Relaxed structures: P-3m1 PtTe2(0001) on P63mc GaN(10-10)

7 cells of PtTe2(0001) on 6 of GaN(10-10), with [1-540] along [0001]; the film is strained by +3.1% and −3.1% in the plane and +0.5% along its normal. The learned potential PET-MAD placed the film on the substrate, for up to three pairs of terminations. DFT then relaxed up to 6 Å on each side of the interface, with the rest of the substrate held and the rest of the film rigid, and the same atoms of each slab alone.

The interface (84 Ga, 84 N, 21 Pt and 42 Te atoms), relaxed in r2SCAN+rVV10:
231
Lattice="0 10.3655 0 -9.5471 -5.1828 0 0 0 48" pbc="T T F"
N -6.364 -1.958 7.299
N -6.364 3.224 7.299
N -3.182 3.224 7.299
N 0.001 3.224 7.299
N -3.182 8.407 7.299
N 0.001 8.407 7.299
Ga -6.366 -0.168 7.563
Ga -3.183 -0.168 7.563
Ga -6.366 5.015 7.563
Ga -3.183 5.015 7.563
Ga -0.001 5.015 7.563
Ga -0.001 10.198 7.563
Ga -7.954 -2.578 8.104
Ga -4.772 -2.578 8.104
Ga -7.954 2.605 8.104
Ga -4.772 2.605 8.104
Ga -1.59 2.605 8.104
Ga -1.59 7.788 8.104
N -7.957 0.658 8.178
N -4.774 0.658 8.178
N -1.592 0.658 8.178
N -7.957 5.841 8.178
N -4.774 5.841 8.178
N -1.592 5.841 8.178
N -7.955 -1.96 10.024
N -4.773 -1.96 10.024
N -7.955 3.223 10.024
N -4.773 3.223 10.024
N -1.59 3.223 10.024
N -1.59 8.406 10.024
Ga -7.957 -0.02 10.078
Ga -4.774 -0.02 10.078
Ga -1.592 -0.02 10.078
Ga -7.957 5.163 10.078
Ga -4.774 5.163 10.078
Ga -1.592 5.163 10.078
Ga -9.546 -2.577 10.932
Ga -6.364 -2.577 10.932
N -6.367 0.646 10.942
N -3.184 0.646 10.942
N -0.002 0.646 10.942
Ga -9.546 2.605 10.932
Ga -6.364 2.606 10.932
Ga -3.181 2.606 10.932
N -6.367 5.829 10.942
N -3.184 5.829 10.942
N -0.002 5.829 10.942
Ga -3.181 7.788 10.932
N -6.365 -1.953 12.78
Ga -6.365 0 12.78
Ga -3.182 0 12.78
Ga 0 0 12.78
N -6.365 3.23 12.78
N -3.182 3.23 12.78
N 0 3.23 12.78
Ga -6.365 5.183 12.78
Ga -3.182 5.183 12.78
Ga 0 5.183 12.78
N -3.182 8.413 12.78
N 0 8.413 12.78
Ga -7.956 -2.592 13.699
Ga -4.774 -2.592 13.699
N -7.956 0.639 13.699
N -4.774 0.639 13.699
N -1.591 0.639 13.699
Ga -7.956 2.591 13.699
Ga -4.774 2.591 13.699
Ga -1.591 2.591 13.699
N -7.956 5.822 13.699
N -4.774 5.821 13.699
N -1.591 5.822 13.699
Ga -1.591 7.774 13.699
N -7.956 -1.953 15.537
N -4.774 -1.953 15.537
Ga -7.956 0 15.537
Ga -4.774 0 15.537
Ga -1.591 0 15.537
N -7.956 3.23 15.537
N -4.774 3.23 15.537
N -1.591 3.23 15.537
Ga -7.956 5.182 15.537
Ga -4.774 5.183 15.537
Ga -1.591 5.183 15.537
N -1.591 8.413 15.537
Ga -6.365 -2.592 16.455
N -6.365 0.639 16.455
N -3.182 0.639 16.455
N 0 0.639 16.455
Ga -6.365 2.591 16.455
Ga -3.182 2.591 16.455
Ga 0 2.591 16.455
N -6.365 5.822 16.455
N -3.182 5.822 16.455
N 0 5.822 16.455
Ga -3.182 7.774 16.455
Ga 0 7.774 16.455
N -6.365 -1.953 18.293
Ga -6.365 0 18.293
Ga -3.182 0 18.293
Ga 0 0 18.293
N -6.365 3.23 18.293
N -3.182 3.23 18.293
N 0 3.23 18.293
Ga -6.365 5.183 18.293
Ga -3.182 5.183 18.293
Ga 0 5.183 18.293
N -3.182 8.413 18.293
N 0 8.413 18.293
Ga -7.956 -2.592 19.211
Ga -4.774 -2.592 19.211
N -7.956 0.639 19.211
N -4.774 0.639 19.211
N -1.591 0.639 19.211
Ga -7.956 2.591 19.211
Ga -4.774 2.591 19.211
Ga -1.591 2.591 19.211
N -7.956 5.822 19.211
N -4.774 5.821 19.211
N -1.591 5.822 19.211
Ga -1.591 7.774 19.211
N -7.954 -1.95 21.036
N -4.761 -1.946 21.047
Ga -7.955 0.009 21.05
N -1.6 3.239 21.039
Ga -4.763 0.013 21.053
Ga -1.589 0.005 21.054
N -7.952 3.232 21.054
N -4.766 3.233 21.059
Ga -7.954 5.183 21.054
Ga -4.77 5.186 21.056
Ga -1.597 5.195 21.053
N -1.595 8.416 21.056
Ga -6.356 -2.614 21.905
N -6.359 0.642 21.931
Ga -6.357 2.581 21.947
Ga -0.011 2.577 21.903
N -0.003 5.825 21.937
Ga -0.001 7.762 21.94
N -9.543 -4.549 21.962
N -3.168 0.641 21.959
Ga -3.173 2.585 21.963
N -6.365 5.81 21.961
N -3.187 5.817 21.964
Ga -3.181 7.758 21.959
N -0.011 3.25 23.744
N -6.366 -1.943 23.754
Ga -6.345 0.003 23.809
Ga -3.182 0.02 23.849
N -9.532 3.259 23.813
N -6.358 3.25 23.836
N -3.162 3.259 23.837
Ga -0.012 5.201 23.823
N -3.187 8.437 23.835
Ga -9.544 -5.163 23.855
Ga -6.347 5.202 23.859
Ga -3.18 5.219 23.868
Ga -7.966 -2.683 24.424
Ga -7.952 2.449 24.536
N -7.944 0.591 24.598
N -4.774 0.622 24.634
Ga -4.758 2.477 24.587
Ga -1.564 2.525 24.624
Ga -4.798 7.702 24.584
Ga -1.582 7.711 24.601
N -1.586 0.654 24.696
N -7.952 5.859 24.686
N -4.775 5.852 24.699
N -1.578 5.86 24.655
Te -1.62 -0.709 27.084
Te -5.665 -1.375 27.16
Te -8.446 1.732 27.238
Te -0.406 3.153 27.16
Te -7.061 5.27 27.25
Te -4.408 2.49 27.317
Te -3.042 6.018 27.312
Pt -7.55 -2.796 28.52
Pt -6.207 0.954 28.557
Pt -2.128 1.677 28.565
Pt -0.789 5.381 28.616
Pt -3.483 8.309 28.627
Pt -8.946 3.914 28.653
Pt -4.863 4.652 28.774
Te -9.432 -4.163 29.921
Te -8.011 -0.537 29.892
Te -3.951 0.232 29.932
Te -1.248 7.644 29.927
Te -6.734 3.178 30.008
Te -2.55 3.92 30.04
Te -5.356 6.912 29.995
Te -5.836 -1.149 32.564
Te -1.744 -0.408 32.564
Te -8.564 1.813 32.564
Te -4.472 2.553 32.564
Te -0.381 3.293 32.564
Te -7.2 5.515 32.564
Te -3.108 6.255 32.564
Pt -7.67 -2.605 33.931
Pt -3.578 -1.864 33.931
Pt -6.306 1.097 33.931
Pt -2.214 1.838 33.931
Pt -9.034 4.059 33.931
Pt -4.942 4.799 33.931
Pt -0.851 5.54 33.931
Te -9.504 -4.061 35.299
Te -8.14 -0.359 35.299
Te -4.048 0.382 35.299
Te -6.776 3.343 35.299
Te -2.684 4.084 35.299
Te -5.412 7.045 35.299
Te -1.32 7.785 35.299
Te -5.953 -1.002 37.949
Te -1.862 -0.262 37.949
Te -8.681 1.96 37.949
Te -4.59 2.7 37.949
Te -0.498 3.44 37.949
Te -7.317 5.662 37.949
Te -3.226 6.402 37.949
Pt -7.793 -2.448 39.311
Pt -3.701 -1.708 39.311
Pt -6.429 1.254 39.311
Pt -2.337 1.994 39.311
Pt -9.156 4.215 39.311
Pt -5.065 4.956 39.311
Pt -0.973 5.696 39.311
Te -8.271 -0.187 40.695
Te -4.18 0.553 40.695
Te -0.088 1.294 40.695
Te -6.907 3.515 40.695
Te -2.816 4.255 40.695
Te -5.544 7.217 40.695
Te -1.452 7.957 40.695

The strained slab of P-3m1 PtTe2(0001) alone (21 Pt and 42 Te atoms), relaxed in r2SCAN+rVV10:
63
Lattice="0 10.3655 0 -9.5471 -5.1828 0 0 0 26.88" pbc="T T F"
Te -5.722 -1.345 6.709
Te -1.63 -0.605 6.709
Te -8.45 1.616 6.709
Te -4.358 2.357 6.709
Te -0.266 3.097 6.709
Te -7.085 5.318 6.708
Te -2.994 6.059 6.708
Pt -7.566 -2.79 8.096
Pt -6.202 0.912 8.096
Pt -2.11 1.653 8.096
Pt -8.93 3.875 8.096
Pt -4.838 4.615 8.096
Pt -0.747 5.355 8.096
Pt -3.475 8.316 8.096
Te -9.404 -4.233 9.437
Te -8.04 -0.532 9.437
Te -3.948 0.209 9.437
Te -6.676 3.17 9.437
Te -2.585 3.911 9.437
Te -5.312 6.872 9.438
Te -1.221 7.613 9.437
Te -5.84 -1.171 12.076
Te -1.748 -0.431 12.076
Te -8.568 1.79 12.076
Te -4.476 2.531 12.076
Te -0.385 3.271 12.076
Te -7.204 5.492 12.076
Te -3.112 6.233 12.076
Pt -7.674 -2.627 13.444
Pt -3.582 -1.887 13.444
Pt -6.31 1.075 13.444
Pt -2.218 1.815 13.444
Pt -9.038 4.037 13.444
Pt -4.946 4.777 13.444
Pt -0.855 5.517 13.444
Te -9.508 -4.083 14.811
Te -8.144 -0.381 14.811
Te -4.052 0.359 14.811
Te -6.78 3.321 14.811
Te -2.688 4.061 14.811
Te -5.416 7.023 14.811
Te -1.324 7.763 14.811
Te -5.957 -1.024 17.461
Te -1.866 -0.284 17.461
Te -8.685 1.937 17.461
Te -4.594 2.678 17.461
Te -0.502 3.418 17.461
Te -7.321 5.639 17.461
Te -3.23 6.38 17.461
Pt -7.796 -2.47 18.823
Pt -3.705 -1.73 18.823
Pt -6.433 1.232 18.823
Pt -2.341 1.972 18.823
Pt -9.16 4.193 18.823
Pt -5.069 4.934 18.823
Pt -0.977 5.674 18.823
Te -8.275 -0.21 20.208
Te -4.184 0.531 20.208
Te -0.092 1.271 20.208
Te -6.912 3.492 20.208
Te -2.82 4.233 20.208
Te -5.548 7.194 20.208
Te -1.456 7.935 20.208
